Relaxed crystal structures

Tb3AuO6 (P-1), relaxed in r2SCAN:
{"group": "P-1", "cell": {"a": 3.609, "b": 5.548, "c": 7.022, "alpha": 90.14, "beta": 102.85, "gamma": 91.23}, "sites": [["Tb", "1a", 0, 0, 0], ["Tb", "2i", 0.3888, 0.4696, 0.7356], ["Au", "1b", 0, 0, 0.5], ["O", "2i", 0.1286, 0.7969, 0.2895], ["O", "2i", 0.162, 0.3108, 0.39], ["O", "2i", 0.4793, 0.7438, 0.9736]]}

KTbO2 (R-3m), relaxed in r2SCAN:
{"group": "R-3m", "cell": {"a": 3.476, "c": 18.598}, "sites": [["K", "3a", 0, 0, 0], ["Tb", "3b", 0, 0, 0.5], ["O", "6c", 0, 0, 0.2291]]}

Tb2O3 (R-3c), relaxed in r2SCAN:
{"group": "R-3c", "cell": {"a": 5.822, "c": 15.113}, "sites": [["Tb", "12c", 0, 0, 0.359], ["O", "18e", 0.2917, 0, 0.25]]}

Tb3BiO6 (R3), relaxed in r2SCAN:
{"group": "R3", "cell": {"a": 5.897, "c": 15.144}, "sites": [["Tb", "3a", 0, 0, 0.14], ["Tb", "3a", 0, 0, 0.3567], ["Tb", "3a", 0, 0, 0.6396], ["Bi", "3a", 0, 0, 0.8579], ["O", "9b", 0.2695, -0.024, 0.2478], ["O", "9b", 0.7068, -0.0005, 0.748]]}

LaTb3O6 (R3), relaxed in r2SCAN:
{"group": "R3", "cell": {"a": 5.921, "c": 15.212}, "sites": [["Tb", "3a", 0, 0, 0.14], ["Tb", "3a", 0, 0, 0.3578], ["Tb", "3a", 0, 0, 0.6441], ["La", "3a", 0, 0, 0.8678], ["O", "9b", 0.2692, -0.0265, 0.2484], ["O", "9b", 0.6983, -0.007, 0.7459]]}

LiTbO2 (R-3m), relaxed in r2SCAN:
{"group": "R-3m", "cell": {"a": 3.377, "c": 15.073}, "sites": [["Li", "3a", 0, 0, 0], ["Tb", "3b", 0, 0, 0.5], ["O", "6c", 0, 0, 0.2457]]}

Tb2TeO6 (P-31m), relaxed in r2SCAN:
{"group": "P-31m", "cell": {"a": 5.516, "c": 4.473}, "sites": [["Te", "1a", 0, 0, 0], ["Tb", "2d", "1/3", "2/3", 0.5], ["O", "6k", 0.2945, 0, 0.2376]]}

Tb2TeO6 (P312), relaxed in r2SCAN:
{"group": "P312", "cell": {"a": 5.495, "c": 4.77}, "sites": [["Tb", "1a", 0, 0, 0], ["Tb", "1d", "1/3", "2/3", 0.5], ["Te", "1f", "2/3", "1/3", 0.5], ["O", "6l", 0.3714, 0.0449, 0.2734]]}

NaTbO2 (C2/m), relaxed in r2SCAN:
{"group": "C2/m", "cell": {"a": 6.099, "b": 9.897, "c": 5.981, "beta": 113.86}, "sites": [["Tb", "4g", 0, 0.1737, 0], ["Tb", "2c", 0, 0, 0.5], ["Na", "2b", 0, 0.5, 0], ["Na", "4h", 0, 0.3418, 0.5], ["O", "4i", 0.2052, 0, 0.2552], ["O", "8j", 0.2735, 0.3328, 0.2296]]}

LiTbO2 (C2/m), relaxed in r2SCAN:
{"group": "C2/m", "cell": {"a": 6.086, "b": 9.562, "c": 6.073, "beta": 117.91}, "sites": [["Tb", "4g", 0, 0.1737, 0], ["Tb", "2c", 0, 0, 0.5], ["Li", "2b", 0, 0.5, 0], ["Li", "4h", 0, 0.3629, 0.5], ["O", "4i", 0.2324, 0, 0.287], ["O", "8j", 0.2721, 0.3373, 0.2152]]}

LiTbO2 (P1), relaxed in r2SCAN:
{"group": "P1", "cell": {"a": 5.681, "b": 5.684, "c": 6.153, "alpha": 107.3, "beta": 104.72, "gamma": 113.37}, "sites": [["Li", "1a", 0.045, 0.015, 0.97], ["Li", "1a", 0.1721, 0.9269, 0.4703], ["Li", "1a", 0.9383, 0.2233, 0.5453], ["Tb", "1a", 0.5448, 0.5682, 0.4947], ["Tb", "1a", 0.393, 0.7545, 0.0115], ["Tb", "1a", 0.7367, 0.3979, 0.998], ["O", "1a", 0.1927, 0.6053, 0.2609], ["O", "1a", 0.9343, 0.5827, 0.7593], ["O", "1a", 0.3364, 0.3439, 0.7079], ["O", "1a", 0.7786, 0.8068, 0.2997], ["O", "1a", 0.4418, 0.1806, 0.1662], ["O", "1a", 0.6821, 0.9713, 0.8333]]}

NaTbO2 (C2), relaxed in r2SCAN:
{"group": "C2", "cell": {"a": 5.801, "b": 10.24, "c": 5.761, "beta": 108.03}, "sites": [["Tb", "2a", 0, 0.161, 0], ["Tb", "2a", 0, 0.8319, 0], ["Tb", "2b", 0, 0.3432, 0.5], ["Na", "2a", 0, 0.5017, 0], ["Na", "2b", 0, 0.0032, 0.5], ["Na", "2b", 0, 0.6653, 0.5], ["O", "4c", 0.2348, 0.9914, 0.2385], ["O", "4c", 0.2358, 0.3206, 0.2386], ["O", "4c", 0.2648, 0.6886, 0.2434]]}

TbScO3 (R-3), relaxed in r2SCAN:
{"group": "R-3", "cell": {"a": 5.555, "c": 14.748}, "sites": [["Tb", "6c", 0, 0, 0.3636], ["Sc", "6c", 0, 0, 0.1484], ["O", "18f", 0.3061, 0.0232, 0.2467]]}
